Relaxed structures: Pm-3m SrHg(110) on I41md NbP(001)

3 cells of SrHg(110) on 6 of NbP(001), with [1-11] along [010]; the film is strained by +3.4% and −2.5% in the plane and −0.3% along its normal. The learned potential PET-MAD placed the film on the substrate, for up to three pairs of terminations. DFT then relaxed up to 6 Å on each side of the interface, with the rest of the substrate held and the rest of the film rigid, and the same atoms of each slab alone.

The interface (15 Hg, 30 Nb, 30 P and 15 Sr atoms), relaxed in r2SCAN+rVV10:
90
Lattice="6.6686 0 0 0 10.0029 0 0 0 40.32" pbc="T T F"
P 1.668 1.659 7.271
P 5.002 1.659 7.271
P 1.668 4.993 7.271
P 5.002 4.993 7.271
P 1.668 8.327 7.271
P 5.002 8.327 7.271
Nb 0.003 3.326 8.154
Nb 3.338 3.326 8.154
Nb 0.003 6.66 8.154
Nb 3.338 6.66 8.154
Nb 0.003 9.994 8.154
Nb 3.338 9.994 8.154
P 0.002 1.66 10.091
P 3.336 1.66 10.091
P 0.002 4.994 10.091
P 3.336 4.994 10.091
P 0.002 8.328 10.091
P 3.336 8.328 10.091
Nb 1.668 3.328 11.056
Nb 5.003 3.328 11.056
Nb 1.668 6.662 11.056
Nb 5.003 6.662 11.056
Nb 1.668 9.997 11.056
Nb 5.003 9.997 11.056
P 0 0 12.946
P 3.334 0 12.946
P 0 3.334 12.946
P 3.334 3.334 12.946
P 0 6.669 12.946
P 3.334 6.669 12.946
Nb 1.667 1.667 13.889
Nb 5.002 1.667 13.889
Nb 1.667 5.002 13.889
Nb 5.002 5.002 13.889
Nb 1.667 8.336 13.889
Nb 5.002 8.336 13.889
P 1.663 0.003 15.795
P 1.665 3.334 15.789
P 5 3.334 15.796
P 1.668 6.666 15.795
P 4.998 6.673 15.793
P 5.002 9.998 15.793
Nb 3.341 1.664 16.74
Nb 6.656 1.669 16.748
Nb 3.343 4.999 16.748
Nb 6.658 5.004 16.74
Nb 0.011 8.33 16.749
Nb 3.319 8.342 16.749
P 1.655 1.678 18.634
P 1.674 4.99 18.634
P 4.999 8.336 18.63
P 5.006 1.656 18.717
P 4.992 5.013 18.717
P 1.665 8.336 18.724
Nb 3.322 0.008 19.487
Nb 3.334 3.322 19.51
Nb 6.664 3.347 19.51
Nb 0.007 6.661 19.486
Nb 3.343 6.674 19.544
Nb 6.654 9.998 19.544
Hg 4.997 8.337 21.535
Hg 1.322 1.705 21.569
Hg 2.002 4.963 21.568
Sr 4.6 1.583 22.052
Sr 5.392 5.088 22.051
Sr 1.662 8.336 22.058
Sr 1.655 3.333 24.471
Hg 2.856 0.103 24.672
Hg 0.455 6.566 24.672
Sr 3.796 6.76 24.738
Sr 6.184 9.905 24.737
Hg 4.988 3.335 24.846
Hg 0.544 1.666 27.442
Sr 3.878 1.666 27.442
Hg 2.767 5 27.442
Sr 6.101 5 27.442
Sr 1.655 8.335 27.442
Hg 4.99 8.335 27.442
Sr 1.658 3.331 30.184
Sr 3.881 6.665 30.184
Sr 6.104 9.999 30.184
Hg 4.994 3.332 30.294
Hg 0.548 6.666 30.294
Hg 2.771 10 30.294
Hg 0.543 1.659 32.84
Hg 2.766 4.993 32.84
Hg 4.989 8.327 32.84
Sr 3.88 1.663 33.054
Sr 6.103 4.997 33.054
Sr 1.657 8.332 33.054

The strained slab of Pm-3m SrHg(110) alone (15 Hg and 15 Sr atoms), relaxed in r2SCAN+rVV10:
30
Lattice="6.6686 0 0 0 10.0029 0 0 0 25.6" pbc="T T F"
Sr 3.882 1.661 7.187
Sr 6.105 4.995 7.187
Sr 1.659 8.33 7.187
Hg 0.545 1.656 7.403
Hg 2.768 4.99 7.403
Hg 4.99 8.325 7.403
Hg 4.994 3.33 9.948
Hg 0.548 6.665 9.948
Hg 2.771 9.999 9.948
Sr 1.659 3.328 10.057
Sr 3.882 6.662 10.057
Sr 6.105 9.997 10.057
Hg 0.545 1.664 12.801
Sr 3.879 1.664 12.801
Hg 2.768 4.999 12.801
Sr 6.102 4.999 12.801
Sr 1.656 8.333 12.801
Hg 4.99 8.333 12.801
Sr 1.658 3.329 15.542
Sr 3.881 6.664 15.542
Sr 6.104 9.998 15.542
Hg 4.995 3.33 15.652
Hg 0.549 6.665 15.652
Hg 2.772 9.999 15.652
Hg 0.544 1.657 18.199
Hg 2.767 4.992 18.199
Hg 4.99 8.326 18.199
Sr 3.881 1.662 18.413
Sr 6.104 4.996 18.413
Sr 1.658 8.33 18.413
